Relaxed structures from a DFT study of an interstitial O2 molecule in amorphous In-Zn oxide (In:Zn = 5:1)

They can include metastable forms and reference structures, such as a clean host or a free molecule. Learned potentials proposed many of the starting structures, and made any amorphous part.

A periodic cell (In60O104Zn12, net moment 2 μB), relaxed in r2SCAN:
176
Lattice="13.2354 0 0 0 13.2354 0 0 0 13.2354" pbc="T T T"
O 3.389 4.269 0.174
In 6.826 6.222 0.391
O 0.794 11.775 0.596
In 7.579 13.157 0.594
O 8.372 1.889 0.672
O 11.575 10.385 0.746
In 12.929 3.186 0.801
O 4.784 6.972 0.776
O 9.104 8.69 0.894
O 6.642 4.158 1.111
O 5.548 12.902 1.079
O 0.065 1.109 1.236
O 11.044 6.262 1.203
In 4.163 8.967 1.248
In 11.201 8.374 1.271
O 1.95 9.248 1.333
Zn 4.847 3.483 1.399
O 1.65 6.314 1.387
O 3.421 2.03 1.502
In 12.09 12.384 1.461
O 6.335 9.414 1.828
O 3.955 10.98 1.82
Zn 2.417 4.687 1.919
In 7.743 2.95 2.448
In 1.882 11.208 2.42
O 7.767 12.107 2.432
O 10.419 13.18 2.357
O 0.918 3.616 2.529
O 7.025 6.691 2.499
O 11.402 3.467 2.681
In 8.139 8.504 2.672
In 4.402 0.712 2.804
In 1.565 1.586 2.791
In 1.412 7.738 2.798
O 4.154 4.673 2.863
In 10.396 5.392 2.905
In 5.913 11.232 2.887
In 5.001 6.506 3.047
O 12.494 8.181 3.063
O 2.521 13.018 3.07
O 3.609 8.016 3.217
O 13.107 11.854 3.271
O 5.88 2.291 3.365
In 10.734 1.643 3.455
O 8.652 4.496 3.476
O 8.667 1.684 3.848
O 9.551 7.265 3.786
In 9.311 12.13 3.859
O 12.95 1.582 3.994
O 1.489 9.656 3.994
O 10.47 10.412 3.984
In 12.534 10.029 4.169
O 3.115 2.061 4.308
O 7.818 9.655 4.341
O 5.384 12.838 4.34
Zn 4.372 3.494 4.408
In 12.837 3.663 4.374
O 1.126 6.316 4.431
In 7.903 6.048 4.628
O 5.123 10.155 4.583
In 6.949 0.983 4.82
O 11.4 5.248 4.766
In 3.279 9.266 4.944
O 5.914 6.674 5.019
O 10.755 0.195 5.141
In 12.486 6.955 5.1
In 12.837 13.068 5.107
In 9.622 9.073 5.376
O 8.025 12.546 5.495
In 6.366 8.717 5.628
O 3.771 4.758 5.747
O 11.699 8.695 5.825
Zn 2.325 1.923 6.022
O 13.035 11.127 5.965
Zn 5.056 11.579 5.987
O 0.895 3.436 6.104
O 11.285 2.941 6.163
In 1.807 5.367 6.208
O 8.268 7.689 6.153
O 1.242 0.36 6.285
Zn 10.144 4.482 6.31
O 6.374 2.277 6.368
O 8.17 4.887 6.395
O 1.33 8.275 6.438
O 4.156 8.146 6.501
O 3.225 10.721 6.574
In 10.215 1.201 6.915
In 4.771 6.128 6.937
O 13.174 6.09 6.928
O 6.565 10.082 7.117
In 1.572 11.805 7.155
O 9.806 10.309 7.265
O 0.929 8.849 7.442
In 7.928 11.657 7.4
In 11.945 10.084 7.471
O 5.604 12.523 7.63
O 3.319 1.972 7.733
In 5.24 1.287 7.774
In 12.824 2.818 7.751
In 7.23 3.579 7.836
O 12.074 0.853 7.88
O 10.264 5.663 7.907
In 8.355 6.61 7.89
Zn 3.751 9.325 7.994
O 9.018 0.026 8.127
O 2.788 5.793 8.063
O 9.213 2.799 8.181
O 6.21 7.117 8.163
O 5.274 4.471 8.436
In 12.062 6.33 8.626
O 0.017 11.339 8.58
O 11.482 8.533 8.88
Zn 6.666 9.133 8.879
In 3.282 3.804 8.998
O 2.781 12.262 8.997
O 1.208 2.767 9.161
O 6.592 1.865 9.285
O 12.106 4.129 9.339
Zn 4.777 11.778 9.292
O 7.898 5.09 9.35
O 8.369 8.063 9.443
O 2.374 9.036 9.41
In 9.643 9.77 9.412
O 4.945 9.851 9.462
O 7.783 10.837 9.461
In 2.214 0.951 9.663
In 8.664 1.31 9.737
In 9.928 4.238 9.664
In 11.893 12.985 9.678
In 2.187 6.9 9.833
In 6.003 5.9 9.933
O 0.129 6.758 10.161
In 1.414 10.971 10.155
O 10.624 11.434 10.232
O 10.707 1.297 10.397
O 3.752 2.16 10.392
O 4.344 7.049 10.499
O 0.592 13.12 10.617
O 2.43 4.887 10.67
O 10.593 6.054 10.809
Zn 5.585 1.225 10.908
In 0.491 3.966 10.858
In 12.137 8.311 10.937
Zn 7.403 11.959 10.95
O 5.444 12.489 11.004
O 8.874 3.067 11.135
In 3.884 9.053 11.128
O 13.062 10.153 11.212
In 8.907 7.226 11.372
O 10.153 8.98 11.457
O 8.084 0.439 11.621
O 5.891 5.135 11.862
O 2.625 10.632 11.864
O 2.31 7.527 12.004
O 7.075 7.787 12.147
O 2.938 0.262 12.324
O 1.094 2.475 12.291
In 3.788 5.958 12.341
In 10.445 11.026 12.303
In 10.043 1.456 12.404
In 7.254 3.45 12.398
O 5.571 2.209 12.537
In 3.358 2.34 12.555
O 12.988 4.921 12.606
In 0.867 0.33 12.667
In 10.772 5.11 12.73
O 8.646 5.499 12.732
O 5.093 9.894 12.665
O 8.243 11.287 12.687
O 11.233 12.954 12.791
In 4.23 11.933 12.871
Zn 0.763 6.576 12.974
O 12.705 8.037 12.976
In 0.776 9.817 12.996
O 11.085 3.098 13.088
In 7.225 9.565 13.163

A periodic cell (In60O104Zn12, net moment 2 μB), relaxed in HSE06:
176
Lattice="13.2354 0 0 0 13.2354 0 0 0 13.2354" pbc="T T T"
O 3.376 4.286 0.147
In 6.835 6.226 0.381
O 0.776 11.736 0.578
In 7.582 13.145 0.598
O 8.358 1.865 0.683
In 12.93 3.151 0.774
O 4.792 6.98 0.764
O 11.504 10.394 0.751
O 9.113 8.692 0.924
O 6.645 4.157 1.088
O 5.558 12.902 1.071
O 0.073 1.085 1.21
O 11.033 6.261 1.219
In 4.185 8.97 1.247
In 11.214 8.377 1.26
O 1.98 9.246 1.327
Zn 4.837 3.52 1.387
O 1.597 6.318 1.424
In 12.079 12.36 1.445
O 3.426 2.064 1.5
O 6.342 9.423 1.835
O 3.964 10.978 1.809
Zn 2.393 4.689 1.898
In 7.727 2.955 2.44
In 1.887 11.208 2.399
O 7.77 12.091 2.426
O 10.448 13.138 2.419
O 0.888 3.6 2.506
O 7.014 6.694 2.475
O 11.367 3.438 2.727
In 8.138 8.477 2.678
In 4.402 0.735 2.784
In 1.56 1.588 2.779
O 4.14 4.704 2.849
In 1.426 7.762 2.809
In 10.393 5.377 2.914
In 5.906 11.249 2.868
In 5.011 6.516 3.044
O 2.527 13.032 2.994
O 12.504 8.202 3.056
O 3.637 8.029 3.204
O 13.112 11.83 3.252
O 5.875 2.298 3.356
O 8.627 4.512 3.448
In 10.704 1.619 3.468
O 8.645 1.691 3.829
O 9.537 7.237 3.806
In 9.299 12.097 3.865
O 12.953 1.56 3.977
O 1.524 9.675 3.982
O 10.483 10.419 4.048
In 12.543 10.02 4.166
O 3.091 2.059 4.301
O 7.845 9.615 4.344
O 5.386 12.857 4.307
Zn 4.319 3.515 4.386
In 12.804 3.615 4.385
O 1.168 6.427 4.497
In 7.909 6.038 4.644
O 5.152 10.174 4.581
In 6.95 0.986 4.808
O 11.427 5.244 4.754
In 3.315 9.285 4.919
O 5.936 6.685 5.006
In 12.496 6.946 5.113
In 12.827 13.041 5.063
O 10.763 0.221 5.177
In 9.635 9.045 5.383
O 8.015 12.538 5.479
In 6.385 8.725 5.628
O 3.754 4.789 5.739
O 11.711 8.68 5.831
Zn 2.296 1.913 6.019
O 13.028 11.115 5.955
Zn 5.068 11.596 5.974
O 0.879 3.445 6.098
O 1.219 0.337 6.25
O 11.296 2.949 6.203
In 1.794 5.37 6.221
O 8.276 7.684 6.175
Zn 10.165 4.497 6.338
O 6.406 2.262 6.374
O 8.187 4.884 6.4
O 4.181 8.159 6.471
O 1.351 8.364 6.516
O 3.214 10.72 6.561
In 4.76 6.141 6.926
O 13.155 6.069 6.941
In 10.253 1.204 6.96
O 6.597 10.096 7.105
In 1.566 11.804 7.133
O 9.813 10.309 7.271
In 7.964 11.658 7.387
O 0.826 8.655 7.547
In 11.929 10.101 7.464
O 5.577 12.545 7.615
O 3.326 1.986 7.72
In 5.241 1.304 7.758
In 12.822 2.842 7.769
In 7.241 3.575 7.831
O 10.261 5.673 7.938
In 8.348 6.607 7.902
O 12.083 0.881 7.956
Zn 3.765 9.324 7.977
O 9.005 0.048 8.12
O 2.786 5.805 8.062
O 9.217 2.803 8.208
O 6.203 7.098 8.158
O 5.262 4.462 8.426
In 12.059 6.33 8.641
O 0.048 11.307 8.556
O 11.473 8.554 8.885
Zn 6.69 9.153 8.867
In 3.278 3.803 8.994
O 2.762 12.28 8.98
O 1.207 2.767 9.151
O 6.582 1.865 9.272
O 7.881 5.081 9.335
Zn 4.766 11.787 9.272
O 12.11 4.131 9.36
O 8.372 8.061 9.447
O 2.412 9.026 9.411
In 9.652 9.767 9.419
O 4.963 9.86 9.444
O 7.816 10.85 9.45
In 2.19 0.956 9.639
In 8.652 1.314 9.745
In 9.916 4.244 9.678
In 11.891 12.999 9.733
In 2.186 6.902 9.849
In 5.984 5.881 9.909
O 0.122 6.806 10.146
In 1.441 10.955 10.124
O 10.669 11.41 10.253
O 10.677 1.283 10.431
O 3.715 2.145 10.39
O 4.348 7.046 10.509
O 2.414 4.886 10.643
O 0.599 13.118 10.63
O 10.574 6.024 10.826
Zn 5.573 1.221 10.898
In 0.501 3.953 10.862
In 12.145 8.35 10.932
Zn 7.381 11.954 10.944
O 5.43 12.486 10.992
O 8.856 3.073 11.144
In 3.914 9.058 11.103
O 13.129 10.137 11.204
In 8.914 7.228 11.373
O 10.158 8.975 11.456
O 8.062 0.438 11.612
O 5.903 5.154 11.846
O 2.659 10.634 11.834
O 2.31 7.512 12.008
O 7.106 7.798 12.169
O 1.096 2.458 12.283
In 3.803 5.976 12.343
In 10.402 11.031 12.319
O 2.968 0.259 12.385
In 10.014 1.472 12.42
In 7.233 3.463 12.382
O 5.555 2.239 12.503
In 3.359 2.344 12.554
O 12.982 4.898 12.598
In 0.917 0.301 12.679
In 10.767 5.111 12.748
O 8.652 5.516 12.734
O 5.101 9.884 12.663
O 8.216 11.279 12.682
O 11.14 12.953 12.834
In 4.254 11.923 12.868
Zn 0.745 6.568 12.99
O 12.711 8.06 12.97
In 0.86 9.785 12.959
O 11.067 3.103 13.119
In 7.234 9.557 13.188

A periodic cell (In60O104Zn12, charge -1, net moment 1 μB), relaxed in r2SCAN:
176
Lattice="13.2354 0 0 0 13.2354 0 0 0 13.2354" pbc="T T T"
O 3.41 4.258 0.161
In 6.823 6.213 0.398
O 0.76 11.716 0.583
In 7.58 13.152 0.595
O 8.359 1.888 0.671
In 12.94 3.159 0.778
O 4.773 6.962 0.792
O 11.427 10.43 0.82
O 9.06 8.64 0.866
O 6.654 4.147 1.118
O 5.565 12.893 1.094
O 0.091 1.084 1.231
O 11.04 6.294 1.199
In 11.186 8.402 1.271
In 4.167 8.955 1.273
O 1.995 9.209 1.319
Zn 4.867 3.459 1.404
O 1.611 6.298 1.382
O 3.46 2.023 1.514
In 12.071 12.404 1.472
O 6.325 9.41 1.818
O 3.966 10.979 1.803
Zn 2.459 4.703 1.883
O 10.476 0.095 2.393
O 0.993 3.588 2.434
In 1.884 11.21 2.392
O 7.798 12.125 2.443
In 7.782 2.956 2.458
O 7.002 6.689 2.504
O 11.49 3.562 2.694
In 8.125 8.502 2.665
In 4.432 0.69 2.808
In 1.588 1.572 2.786
In 1.365 7.722 2.784
O 4.168 4.654 2.865
In 10.446 5.463 2.948
In 5.953 11.205 2.924
In 4.987 6.496 3.073
O 12.495 8.187 3.065
O 2.542 13.009 3.062
O 3.535 7.95 3.264
O 13.101 11.896 3.269
O 5.912 2.277 3.364
O 8.692 4.524 3.457
In 10.812 1.769 3.565
O 9.527 7.296 3.779
In 9.371 12.231 3.844
O 8.711 1.725 3.888
O 1.472 9.699 3.903
O 13.015 1.69 4.042
O 10.442 10.451 3.975
In 12.513 10.051 4.152
O 3.133 2.044 4.324
In 13.03 3.872 4.262
O 7.758 9.656 4.322
O 5.42 12.82 4.349
Zn 4.36 3.494 4.423
O 0.976 5.988 4.372
In 7.909 6.053 4.627
O 5.055 10.116 4.559
In 6.972 0.995 4.825
O 11.405 5.296 4.824
O 5.914 6.647 5.026
In 3.186 9.219 4.994
In 12.871 13.114 5.096
O 10.796 0.232 5.158
In 12.553 6.976 5.245
In 9.575 9.129 5.378
O 8.08 12.584 5.502
In 6.316 8.709 5.623
O 3.77 4.779 5.753
O 11.626 8.694 5.785
O 12.991 11.157 5.936
Zn 2.303 1.914 6.024
Zn 5.053 11.543 5.985
O 0.907 3.435 6.113
O 8.248 7.702 6.148
O 1.248 8.285 6.059
O 11.224 2.933 6.189
O 1.271 0.326 6.311
Zn 10.158 4.516 6.293
In 1.811 5.362 6.266
O 6.369 2.287 6.369
O 8.166 4.894 6.4
O 4.204 8.146 6.521
O 3.253 10.729 6.559
In 10.216 1.2 6.943
O 13.191 6.039 7.038
In 4.78 6.131 6.958
O 0.986 9.014 7.135
O 6.59 10.101 7.083
In 1.543 11.718 7.117
O 9.839 10.309 7.274
In 7.959 11.655 7.39
In 12.048 9.957 7.453
O 5.612 12.518 7.621
O 3.323 1.979 7.735
In 12.798 2.86 7.718
In 5.239 1.275 7.762
In 7.224 3.586 7.845
O 12.088 0.879 7.901
O 10.257 5.66 7.924
In 8.36 6.619 7.888
Zn 3.645 9.299 7.986
O 2.812 5.798 8.093
O 9.031 0.016 8.151
O 9.178 2.787 8.218
O 6.221 7.117 8.186
O 5.276 4.472 8.46
O 0.002 11.322 8.574
In 12.038 6.312 8.704
Zn 6.66 9.144 8.847
O 11.476 8.502 8.911
In 3.288 3.804 9.028
O 2.772 12.251 8.968
O 1.2 2.798 9.131
O 6.571 1.851 9.291
Zn 4.763 11.767 9.269
O 12.084 4.112 9.366
O 7.895 5.098 9.361
O 8.381 8.072 9.439
O 4.927 9.841 9.415
In 9.658 9.778 9.395
O 2.353 9.026 9.451
O 7.781 10.833 9.455
In 2.176 0.954 9.556
In 9.907 4.227 9.675
In 11.885 12.975 9.666
In 8.648 1.3 9.755
In 2.16 6.91 9.839
In 6.012 5.915 9.956
In 1.415 10.972 10.129
O 0.115 6.754 10.23
O 10.623 11.431 10.255
O 10.694 1.282 10.409
O 3.704 2.122 10.399
O 4.331 7.04 10.514
O 0.599 13.125 10.597
O 2.415 4.892 10.684
O 10.583 6.038 10.82
Zn 5.548 1.204 10.897
In 0.483 3.95 10.856
Zn 7.385 11.947 10.944
In 12.136 8.343 10.961
O 5.428 12.47 10.996
In 3.901 9.058 11.101
O 8.864 3.057 11.153
O 13.079 10.169 11.228
In 8.907 7.229 11.37
O 10.149 8.982 11.467
O 8.075 0.422 11.632
O 2.65 10.645 11.839
O 5.884 5.126 11.873
O 2.291 7.542 12.021
O 7.052 7.762 12.118
O 1.082 2.454 12.284
In 3.774 5.964 12.345
In 10.416 11.037 12.318
O 2.942 0.238 12.416
In 10.038 1.456 12.416
In 7.24 3.434 12.404
O 5.559 2.196 12.522
In 3.345 2.316 12.565
O 12.973 4.907 12.602
In 0.87 0.287 12.657
O 8.641 5.501 12.734
O 5.094 9.873 12.66
O 8.215 11.275 12.686
In 10.758 5.107 12.754
O 11.224 12.961 12.801
In 0.9 9.765 12.94
In 4.247 11.915 12.895
Zn 0.732 6.568 12.961
O 12.715 8.077 13.001
O 11.07 3.095 13.118
In 7.213 9.538 13.145

A periodic cell (In60O104Zn12, charge -1, net moment 1 μB), relaxed in HSE06:
176
Lattice="13.2354 0 0 0 13.2354 0 0 0 13.2354" pbc="T T T"
O 3.411 4.275 0.138
In 6.834 6.216 0.391
O 0.76 11.713 0.579
In 7.579 13.141 0.597
O 8.349 1.864 0.68
In 12.939 3.138 0.755
O 4.779 6.975 0.781
O 11.431 10.43 0.801
O 9.083 8.683 0.908
O 6.665 4.147 1.098
O 5.57 12.887 1.08
O 0.092 1.074 1.21
O 11.024 6.296 1.219
In 11.2 8.404 1.26
In 4.176 8.96 1.265
O 2.01 9.217 1.299
Zn 4.867 3.49 1.399
O 1.571 6.307 1.409
O 3.468 2.052 1.511
In 12.065 12.398 1.46
O 6.328 9.421 1.829
O 3.971 10.974 1.796
Zn 2.445 4.712 1.859
O 0.978 3.576 2.403
In 1.894 11.216 2.381
O 7.8 12.119 2.441
O 10.514 0.07 2.457
In 7.776 2.956 2.45
O 6.992 6.7 2.478
O 11.474 3.554 2.734
In 8.124 8.484 2.674
In 4.437 0.71 2.783
In 1.584 1.578 2.779
O 4.165 4.686 2.849
In 1.369 7.757 2.77
In 5.944 11.22 2.91
In 10.435 5.451 2.962
O 12.511 8.219 3.046
O 2.552 13.028 2.997
In 4.996 6.515 3.066
O 5.918 2.271 3.344
O 3.541 7.955 3.255
O 13.106 11.88 3.253
O 8.661 4.542 3.434
In 10.805 1.763 3.588
O 9.51 7.274 3.795
O 8.707 1.738 3.876
O 1.5 9.71 3.887
In 9.369 12.215 3.852
O 13.021 1.691 4.037
O 10.453 10.458 4.02
In 13.037 3.875 4.249
In 12.52 10.047 4.15
O 3.108 2.051 4.32
O 7.781 9.622 4.332
O 5.422 12.837 4.316
Zn 4.294 3.525 4.402
O 0.943 5.946 4.394
In 7.912 6.048 4.646
O 5.073 10.128 4.561
In 6.979 0.997 4.809
O 11.398 5.291 4.832
O 5.931 6.665 5.011
In 3.208 9.23 4.979
In 12.862 13.096 5.056
O 10.806 0.255 5.193
In 12.553 6.952 5.27
In 9.588 9.105 5.383
O 8.072 12.577 5.486
In 6.333 8.719 5.626
O 3.749 4.821 5.741
O 11.637 8.675 5.78
O 12.987 11.147 5.926
Zn 2.274 1.907 6.027
O 1.254 8.271 6.043
Zn 5.044 11.561 5.97
O 0.886 3.434 6.126
O 8.257 7.698 6.168
O 1.252 0.303 6.271
O 11.223 2.932 6.259
Zn 10.173 4.525 6.324
In 1.791 5.348 6.286
O 6.401 2.269 6.373
O 8.176 4.894 6.409
O 4.218 8.157 6.502
O 3.231 10.729 6.548
In 4.766 6.144 6.949
In 10.25 1.195 6.989
O 13.184 6.044 7.064
O 0.994 8.965 7.111
O 6.619 10.11 7.077
In 1.53 11.723 7.104
O 9.856 10.299 7.279
In 12.054 9.949 7.443
In 7.997 11.647 7.373
O 5.572 12.534 7.605
In 5.241 1.287 7.746
O 3.329 1.987 7.728
In 12.794 2.861 7.746
In 7.233 3.579 7.84
In 8.354 6.615 7.899
O 12.095 0.885 7.973
O 10.253 5.667 7.958
Zn 3.646 9.298 7.976
O 9.011 0.033 8.143
O 2.811 5.796 8.093
O 6.215 7.098 8.177
O 9.174 2.788 8.255
O 5.266 4.46 8.445
O 0.024 11.294 8.56
In 12.035 6.306 8.728
Zn 6.675 9.162 8.84
O 11.48 8.512 8.912
In 3.285 3.793 9.024
O 2.748 12.264 8.962
O 1.198 2.782 9.136
O 6.561 1.847 9.279
Zn 4.749 11.771 9.251
O 12.089 4.11 9.39
O 7.879 5.091 9.351
O 8.385 8.07 9.443
O 4.931 9.843 9.407
In 9.671 9.774 9.398
O 7.812 10.839 9.442
O 2.372 9.009 9.455
In 2.163 0.952 9.565
In 9.895 4.232 9.69
In 11.884 12.976 9.718
In 8.635 1.3 9.763
In 2.161 6.9 9.848
In 5.993 5.891 9.928
In 1.431 10.954 10.111
O 0.113 6.787 10.225
O 10.654 11.407 10.279
O 10.664 1.256 10.443
O 3.682 2.113 10.399
O 4.342 7.038 10.514
O 0.6 13.12 10.623
O 2.406 4.882 10.658
O 10.569 6.011 10.834
Zn 5.548 1.197 10.892
In 0.494 3.938 10.861
Zn 7.366 11.939 10.936
In 12.147 8.371 10.956
O 5.413 12.461 10.986
In 3.912 9.056 11.087
O 8.849 3.062 11.167
O 13.122 10.159 11.219
In 8.914 7.23 11.367
O 10.157 8.972 11.466
O 8.04 0.422 11.62
O 2.662 10.64 11.822
O 5.901 5.146 11.859
O 2.305 7.508 12.015
O 7.09 7.778 12.154
O 1.093 2.448 12.283
In 3.8 5.977 12.34
In 10.377 11.034 12.335
O 2.974 0.242 12.449
In 10.009 1.473 12.431
In 7.223 3.446 12.392
O 5.549 2.223 12.494
In 3.357 2.324 12.564
O 12.971 4.89 12.597
In 0.923 0.279 12.672
O 8.652 5.525 12.738
O 5.094 9.862 12.657
O 8.193 11.268 12.682
In 10.759 5.112 12.771
In 0.911 9.775 12.935
In 4.261 11.903 12.885
O 11.113 12.955 12.855
Zn 0.728 6.566 12.963
O 12.72 8.089 12.991
O 11.056 3.103 13.141
In 7.217 9.539 13.174

A periodic cell (In60O104Zn12, charge -2), relaxed in r2SCAN:
176
Lattice="13.2354 0 0 0 13.2354 0 0 0 13.2354" pbc="T T T"
O 10.94 3.037 0.028
O 3.374 4.34 0.149
Zn 0.051 6.387 0.344
In 6.809 6.257 0.421
O 0.747 11.68 0.567
In 7.587 13.124 0.645
O 8.304 1.865 0.689
In 12.868 3.073 0.793
O 4.811 6.931 0.871
O 9.047 8.571 0.87
O 11.273 10.486 0.878
O 6.651 4.173 1.117
In 4.023 8.904 1.105
O 5.558 12.924 1.131
O 0.097 1.048 1.247
O 11.213 6.269 1.169
In 11.15 8.47 1.336
Zn 4.847 3.543 1.391
O 1.59 6.356 1.377
O 3.472 2.088 1.524
O 1.863 9.269 1.5
In 12.072 12.384 1.477
O 3.94 10.925 1.731
O 6.31 9.377 1.822
Zn 2.424 4.731 1.887
O 10.468 0.073 2.413
O 0.972 3.578 2.385
In 1.866 11.211 2.432
O 7.778 12.045 2.449
In 7.775 2.971 2.459
O 7.018 6.691 2.55
O 11.488 3.56 2.725
In 8.108 8.527 2.69
In 4.449 0.742 2.815
In 1.594 1.585 2.798
O 4.141 4.699 2.859
In 10.475 5.49 2.936
In 1.347 7.729 2.885
In 5.865 11.17 2.895
O 2.569 13.027 3
In 4.984 6.543 3.095
O 12.475 8.199 3.083
O 3.47 7.913 3.319
O 13.093 11.903 3.294
O 5.918 2.311 3.393
O 8.714 4.546 3.419
In 10.803 1.755 3.579
O 9.559 7.315 3.733
In 9.357 12.193 3.848
O 8.705 1.74 3.887
O 13.016 1.685 4.045
O 1.462 9.738 4.013
O 10.476 10.441 4.013
In 12.544 10.048 4.212
O 3.151 2.055 4.319
In 13.027 3.869 4.268
O 0.87 5.868 4.282
O 5.42 12.815 4.332
Zn 4.351 3.533 4.409
O 7.79 9.673 4.356
In 7.935 6.069 4.613
O 5.006 10.089 4.564
In 6.969 1 4.833
O 11.354 5.312 4.834
O 5.936 6.666 5.045
In 3.125 9.143 5.088
In 12.875 13.1 5.116
O 10.811 0.244 5.189
In 12.565 6.92 5.325
In 9.612 9.164 5.453
O 8.086 12.602 5.492
In 6.325 8.733 5.626
O 3.771 4.838 5.717
O 11.689 8.674 5.853
Zn 2.313 1.984 6.029
O 1.383 7.803 6.003
O 13.084 11.135 5.99
Zn 5.075 11.511 5.99
O 0.957 3.471 6.089
O 8.275 7.694 6.136
O 11.238 2.977 6.215
In 1.812 5.479 6.212
O 1.301 0.369 6.263
Zn 10.163 4.56 6.314
O 6.374 2.311 6.372
O 8.169 4.912 6.401
O 4.261 8.163 6.582
O 3.258 10.72 6.606
In 4.815 6.144 6.946
In 10.275 1.238 6.977
O 13.08 5.775 7.085
O 6.569 10.151 7.068
In 1.626 11.822 7.139
O 9.733 10.325 7.249
O 1.215 8.479 7.318
In 7.998 11.668 7.376
In 12.576 9.674 7.499
O 5.615 12.562 7.595
In 12.827 3.019 7.71
In 5.226 1.309 7.752
O 3.317 2.029 7.752
In 7.22 3.616 7.848
O 12.158 0.978 7.938
In 8.354 6.646 7.904
O 10.25 5.687 7.966
Zn 3.607 9.309 8.018
O 9.057 0.052 8.149
O 2.827 5.779 8.054
O 9.175 2.817 8.236
O 6.237 7.152 8.224
O 5.273 4.51 8.456
O 0.129 11.302 8.59
In 12.046 6.306 8.777
Zn 6.713 9.203 8.837
O 11.557 8.503 8.93
In 3.279 3.874 9.047
O 2.816 12.363 8.982
O 1.217 2.907 9.149
O 6.559 1.896 9.29
In 9.752 9.826 9.313
Zn 4.79 11.821 9.25
O 12.069 4.144 9.445
O 7.872 5.123 9.376
O 8.442 8.124 9.425
O 4.965 9.893 9.381
O 7.83 10.867 9.463
In 2.168 1.045 9.576
In 2.155 6.996 9.622
O 2.383 9.104 9.57
In 8.63 1.327 9.749
In 9.883 4.259 9.684
In 11.893 13.04 9.664
In 5.975 5.958 9.977
In 1.47 11.074 10.186
O 10.713 11.445 10.245
O 0.18 6.806 10.271
O 10.67 1.317 10.42
O 3.684 2.226 10.421
O 4.224 7.056 10.475
O 0.603 13.181 10.599
O 2.374 5.053 10.707
Zn 5.517 1.262 10.891
In 0.504 4.03 10.896
O 10.571 6.059 10.863
Zn 7.377 11.963 10.948
In 12.174 8.371 11.016
O 5.443 12.541 10.972
In 4.016 9.154 11.098
O 8.856 3.109 11.194
O 13.191 10.144 11.277
In 8.917 7.303 11.377
O 10.186 9.028 11.449
O 8.082 0.443 11.621
O 2.733 10.798 11.841
O 5.856 5.181 11.886
O 7.042 7.799 12.105
O 1.055 2.473 12.291
In 10.418 11.071 12.3
O 2.959 0.313 12.419
In 9.986 1.427 12.422
In 7.193 3.472 12.397
In 3.682 6.096 12.382
O 5.526 2.24 12.52
O 2.83 8.089 12.521
In 3.315 2.385 12.587
O 12.818 4.802 12.631
O 5.211 10.014 12.623
In 0.896 0.258 12.68
O 8.234 11.305 12.694
In 10.627 5.012 12.758
O 8.614 5.565 12.765
O 11.233 12.981 12.801
In 1.107 9.668 12.915
In 4.27 11.981 12.901
O 12.704 8.131 13.062
In 7.225 9.568 13.173
